Relaxed point defects in Hf3TiN4 (R-3m)

Each is one defect in a periodic cell, named by the atoms that it adds and removes. Nearby atoms may have rearranged, and its site needn't be the most stable one. Unless it was free, the lattice is the bulk crystal's, which may come from another functional.

Re in place of one Hf atom (Hf26N36ReTi9), relaxed in r2SCAN:
72
Lattice="4.742 8.2133 0 -9.4839 0 0 -1.5807 0.9126 10.2615" pbc="T T T"
Hf -6.365 0.008 0.001
Re 0 0 0
Hf 1.56 2.702 0
Hf -3.189 5.508 0.001
Hf 0.005 5.473 0.006
Hf 3.182 5.511 0
N -6.333 1.813 1.324
N -3.154 1.821 1.317
N 0.001 1.838 1.345
N -4.737 4.578 1.324
N -1.596 4.557 1.307
N 1.591 4.557 1.311
N -3.148 7.293 1.343
N -0.003 7.317 1.307
N 3.15 7.293 1.345
Hf -7.912 0.91 2.641
Hf -4.742 0.909 2.65
Hf -1.576 0.91 2.642
Hf -6.321 3.649 2.626
Hf -3.158 3.652 2.65
Hf -4.744 6.397 2.641
Hf -0.004 3.679 2.678
Hf -1.554 6.373 2.673
Hf 1.554 6.377 2.678
N -7.909 2.731 3.908
N -4.742 2.738 3.912
N -1.576 2.729 3.914
N -6.32 5.484 3.908
N -3.17 5.483 3.911
N 0.006 5.472 3.939
N -4.74 8.212 3.914
N -1.592 8.217 3.911
N 1.591 8.214 3.914
Ti -6.319 1.828 5.15
Ti -3.155 1.821 5.135
Ti -0.014 1.801 5.131
Ti -4.743 4.558 5.15
Ti -1.58 4.568 5.112
Ti 1.581 4.563 5.131
Ti -3.168 7.304 5.127
Ti -0.004 7.298 5.112
Ti 3.175 7.325 5.131
N -7.913 0.912 6.347
N -1.582 0.914 6.347
N -6.328 3.654 6.322
N -4.747 6.397 6.347
N -1.58 6.388 6.349
N -4.731 0.909 6.351
N -3.152 3.643 6.351
N -0.003 3.642 6.354
N 1.586 6.395 6.354
Hf -7.877 2.749 7.584
Hf -1.579 2.729 7.621
Hf -4.769 2.753 7.589
Hf -6.319 5.447 7.584
Hf -3.164 5.474 7.612
Hf -0.002 5.477 7.636
Hf -4.747 8.216 7.62
Hf -1.581 8.217 7.612
Hf 1.589 8.216 7.621
N -9.473 1.833 8.916
N -3.174 1.833 8.918
N -1.586 4.548 8.937
N -6.324 7.287 8.916
N -3.169 7.305 8.945
N 0.01 7.313 8.937
N -6.32 1.808 8.954
N -7.914 4.569 8.95
N -4.726 4.569 8.954
Hf -3.134 3.618 10.26
Hf -6.328 3.653 10.255
Hf 0.042 9.118 10.26

Re in place of one Ti atom (Hf27N36ReTi8), relaxed in r2SCAN:
72
Lattice="4.742 8.2133 0 -9.4839 0 0 -1.5807 0.9126 10.2615" pbc="T T T"
Hf -3.155 0.007 0.002
Hf -4.742 2.738 0
Hf -1.584 2.728 0.002
Hf -3.152 5.492 0
Hf -4.738 8.211 0.007
Hf -1.59 8.196 0
N -6.332 1.818 1.335
N -3.165 1.828 1.316
N 0.013 1.817 1.336
N -4.741 4.575 1.335
N -1.582 4.576 1.333
N 1.58 4.563 1.326
N -3.163 7.302 1.349
N -0.012 7.295 1.333
N 3.175 7.294 1.336
Hf -4.719 0.923 2.634
Hf -1.603 0.925 2.642
Hf -3.159 3.626 2.634
Hf 0.005 3.653 2.644
Hf 1.581 6.383 2.644
Hf -7.903 0.898 2.683
Hf -6.329 3.654 2.66
Hf -4.729 6.395 2.683
Hf -1.592 6.395 2.684
N -7.905 2.739 3.92
N -4.746 2.74 3.92
N -1.576 2.74 3.919
N -3.16 5.426 3.927
N -6.324 5.477 3.92
N 0.002 5.475 3.921
N -4.786 8.239 3.93
N -1.537 8.237 3.927
N 1.581 8.208 3.919
Ti -6.309 1.849 5.131
Ti -3.163 1.826 5.129
Ti -0.013 1.863 5.129
Ti -4.756 4.539 5.131
Ti -1.567 4.525 5.133
Ti -7.902 4.562 5.132
Re -3.161 7.301 5.131
Ti 0.04 7.308 5.133
Ti 3.122 7.293 5.129
N -4.74 0.911 6.342
N -1.582 0.914 6.341
N -7.905 0.962 6.335
N -6.319 3.648 6.342
N -3.159 3.65 6.342
N -0.005 3.648 6.342
N -4.786 6.365 6.335
N -1.537 6.363 6.331
N 1.58 6.394 6.342
Hf -4.736 2.734 7.602
Hf -1.585 2.735 7.617
Hf -7.906 2.762 7.627
Hf -6.345 5.466 7.627
Hf -3.162 5.49 7.579
Hf 0.022 5.463 7.62
Hf -4.731 8.207 7.577
Hf -1.594 8.206 7.579
Hf 1.581 8.219 7.617
N -9.482 1.812 8.928
N -6.324 1.814 8.927
N -3.161 1.825 8.935
N -7.899 4.561 8.946
N -4.733 4.57 8.927
N -1.594 4.571 8.925
N -6.31 7.306 8.928
N -3.16 7.3 8.912
N -0.014 7.308 8.925
Hf 0.003 3.66 10.259
Hf -1.584 6.39 10.254
Hf 1.574 6.381 10.259

Re in place of one N atom (Hf27N35ReTi9), relaxed in r2SCAN:
72
Lattice="4.742 8.2133 0 -9.4839 0 0 -1.5807 0.9126 10.2615" pbc="T T T"
Hf -0.012 5.483 0.005
Hf -4.729 8.206 0.009
N -6.317 1.824 1.31
N -3.159 1.824 1.319
N -0.008 1.833 1.317
N -1.605 4.545 1.272
N -4.738 4.559 1.31
N 1.602 4.551 1.263
N -3.151 7.295 1.328
N 0.004 7.331 1.272
N 3.15 7.303 1.317
Hf -4.742 0.903 2.631
Hf -6.337 3.659 2.636
Hf -3.153 3.655 2.631
Hf 0.005 3.681 2.572
Hf -1.553 6.372 2.56
Hf 1.557 6.368 2.572
Hf -7.926 0.9 2.683
Hf -1.556 0.899 2.685
Hf -4.742 6.414 2.683
N -4.742 2.738 3.886
N -7.878 2.807 3.882
N -1.605 2.809 3.877
N -6.37 5.419 3.882
N -3.11 5.423 3.876
N -0.004 5.478 3.889
N -1.509 8.195 3.876
N 1.506 8.199 3.877
Re -4.742 8.213 4.756
Ti 0 2.29 5.022
Ti -2.76 7.069 5.022
Ti 2.758 7.068 5.022
Ti -1.577 4.567 5.134
Ti 1.568 4.57 5.128
Ti -0.001 7.296 5.134
Ti -6.279 1.847 5.156
Ti -3.203 1.849 5.161
Ti -4.739 4.514 5.156
N -7.911 0.909 6.297
N -4.739 0.902 6.335
N -1.572 0.908 6.295
N -6.336 3.658 6.331
N -3.15 3.654 6.335
N -4.743 6.397 6.297
N 0 3.723 6.435
N -1.516 6.351 6.436
N 1.518 6.352 6.435
Hf -7.884 2.735 7.626
Hf -4.745 2.739 7.596
Hf -1.598 2.732 7.623
Hf -6.311 5.46 7.626
Hf -3.178 5.462 7.615
Hf 0.002 5.474 7.646
Hf -4.744 8.214 7.623
Hf -1.577 8.234 7.615
Hf 1.577 8.231 7.623
N -9.492 1.83 8.917
N -6.315 1.822 8.941
N -3.16 1.824 8.94
N -4.736 4.558 8.941
N -6.331 7.306 8.917
N -3.15 7.294 8.921
N -7.908 4.566 8.963
N -1.583 4.564 8.962
N -0.002 7.302 8.962
Hf -7.922 0.914 10.23
Hf -4.735 0.928 10.246
Hf -6.317 3.647 10.234
Hf -3.172 3.637 10.246
Hf -4.753 6.403 10.23
Hf -9.478 3.622 10.258
Hf -7.876 6.397 10.258
